Relaxed crystal structures

TiTa3B4 (Pmm2), relaxed in r2SCAN+rVV10:
{"group": "Pmm2", "cell": {"a": 3.122, "b": 3.261, "c": 8.634}, "sites": [["Ti", "1a", 0, 0, 0], ["Ta", "1b", 0, 0.5, 0.4997], ["Ta", "1c", 0.5, 0, 0.288], ["Ta", "1d", 0.5, 0.5, 0.794], ["B", "1a", 0, 0, 0.7071], ["B", "1b", 0, 0.5, 0.2007], ["B", "1c", 0.5, 0, 0.5867], ["B", "1d", 0.5, 0.5, 0.0837]]}

TiB2 (P6/mmm), relaxed in r2SCAN+rVV10:
{"group": "P6/mmm", "cell": {"a": 3.023, "c": 3.215}, "sites": [["Ti", "1a", 0, 0, 0], ["B", "2d", "1/3", "2/3", 0.5]]}

Ti2InB2 (P-6m2), relaxed in r2SCAN+rVV10:
{"group": "P-6m2", "cell": {"a": 3.065, "c": 7.87}, "sites": [["Ti", "2g", 0, 0, 0.1944], ["B", "1c", "1/3", "2/3", 0], ["B", "1e", "2/3", "1/3", 0], ["In", "1d", "1/3", "2/3", 0.5]]}

TiBCl (P-3m1), relaxed in r2SCAN+rVV10:
{"group": "P-3m1", "cell": {"a": 3.136, "c": 9.495}, "sites": [["Ti", "2c", 0, 0, 0.1589], ["B", "2d", "1/3", "2/3", -0.0016], ["Cl", "2d", "1/3", "2/3", 0.3346]]}

TiBF (P-3m1), relaxed in r2SCAN+rVV10:
{"group": "P-3m1", "cell": {"a": 2.976, "c": 7.93}, "sites": [["Ti", "2c", 0, 0, 0.1956], ["B", "2d", "1/3", "2/3", -0.0025], ["F", "2d", "1/3", "2/3", 0.3549]]}

TiF2 (Fm-3m), relaxed in r2SCAN+rVV10:
{"group": "Fm-3m", "cell": {"a": 5.113}, "sites": [["Ti", "4a", 0, 0, 0], ["F", "8c", 0.25, 0.25, 0.25]]}

TiF2 (P-3m1), no spin, relaxed in r2SCAN+rVV10:
{"group": "P-3m1", "cell": {"a": 2.762, "c": 5.1}, "sites": [["Ti", "1a", 0, 0, 0], ["F", "2d", "1/3", "2/3", 0.2636]]}

ScTiB2Cl2 (P3m1), relaxed in PBEsol:
{"group": "P3m1", "cell": {"a": 3.168, "c": 10.079}, "sites": [["Ti", "1a", 0, 0, 0.1485], ["Sc", "1a", 0, 0, 0.83], ["B", "1b", "1/3", "2/3", -0.0076], ["B", "1c", "2/3", "1/3", 0.0004], ["Cl", "1b", "1/3", "2/3", 0.3091], ["Cl", "1c", "2/3", "1/3", 0.6588]]}

Ti2NbB4Cl2 (P-3m1), relaxed in r2SCAN+rVV10:
{"group": "P-3m1", "cell": {"a": 3.128, "c": 12.763}, "sites": [["Nb", "1a", 0, 0, 0], ["Ti", "2c", 0, 0, 0.2458], ["B", "2d", "1/3", "2/3", 0.13], ["B", "2d", "1/3", "2/3", 0.8699], ["Cl", "2d", "1/3", "2/3", 0.3773]]}

TiBF (Cmcm), relaxed in r2SCAN+rVV10:
{"group": "Cmcm", "cell": {"a": 2.916, "b": 14.976, "c": 2.977}, "sites": [["Ti", "4c", 0, 0.0959, 0.25], ["B", "4c", 0, 0.4752, 0.25], ["F", "4c", 0, 0.6879, 0.25]]}

TiBF (Cmcm), relaxed in r2SCAN+rVV10:
{"group": "Cmcm", "cell": {"a": 3.166, "b": 14.248, "c": 2.902}, "sites": [["Ti", "4c", 0, 0.0935, 0.25], ["B", "4c", 0, 0.4734, 0.25], ["F", "4c", 0, 0.8087, 0.25]]}

TiNbB2Cl2 (P3m1), relaxed in PBEsol:
{"group": "P3m1", "cell": {"a": 3.149, "c": 10.064}, "sites": [["Ti", "1a", 0, 0, 0.15], ["Nb", "1a", 0, 0, 0.8518], ["B", "1b", "1/3", "2/3", 0.0073], ["B", "1c", "2/3", "1/3", 0.0029], ["Cl", "1b", "1/3", "2/3", 0.3151], ["Cl", "1c", "2/3", "1/3", 0.6738]]}

MgTi2B2O2 (R-3m), relaxed in r2SCAN+rVV10:
{"group": "R-3m", "cell": {"a": 2.967, "c": 24.915}, "sites": [["Mg", "3a", 0, 0, 0], ["Ti", "6c", 0, 0, 0.4376], ["O", "6c", 0, 0, 0.2859], ["B", "6c", 0, 0, 0.1661]]}

MgTi2B2O2 (R-3m), relaxed in r2SCAN:
{"group": "R-3m", "cell": {"a": 2.972, "c": 24.972}, "sites": [["Mg", "3a", 0, 0, 0], ["Ti", "6c", 0, 0, 0.4377], ["O", "6c", 0, 0, 0.2859], ["B", "6c", 0, 0, 0.1661]]}

ScTi2B2O2 (R-3m), relaxed in r2SCAN+rVV10:
{"group": "R-3m", "cell": {"a": 3.037, "c": 25.134}, "sites": [["Sc", "3a", 0, 0, 0], ["Ti", "6c", 0, 0, 0.4387], ["O", "6c", 0, 0, 0.2839], ["B", "6c", 0, 0, 0.1667]]}

LiTi2B2H2 (R-3m), relaxed in PBEsol:
{"group": "R-3m", "cell": {"a": 2.99, "c": 23.927}, "sites": [["Li", "3a", 0, 0, 0], ["Ti", "6c", 0, 0, 0.4357], ["H", "6c", 0, 0, 0.2788], ["B", "6c", 0, 0, 0.1661]]}

TiNbB2F2 (P3m1), relaxed in r2SCAN+rVV10:
{"group": "P3m1", "cell": {"a": 3.019, "c": 8.038}, "sites": [["Ti", "1a", 0, 0, 0.1863], ["Nb", "1a", 0, 0, 0.7983], ["B", "1b", "1/3", "2/3", 0.0023], ["B", "1c", "2/3", "1/3", -0.0049], ["F", "1b", "1/3", "2/3", 0.3429], ["F", "1c", "2/3", "1/3", 0.6239]]}

TiBCl (P-3m1), relaxed in PBEsol:
{"group": "P-3m1", "cell": {"a": 3.114, "c": 10.027}, "sites": [["Ti", "2c", 0, 0, 0.1504], ["B", "2d", "1/3", "2/3", -0.0011], ["Cl", "2d", "1/3", "2/3", 0.315]]}
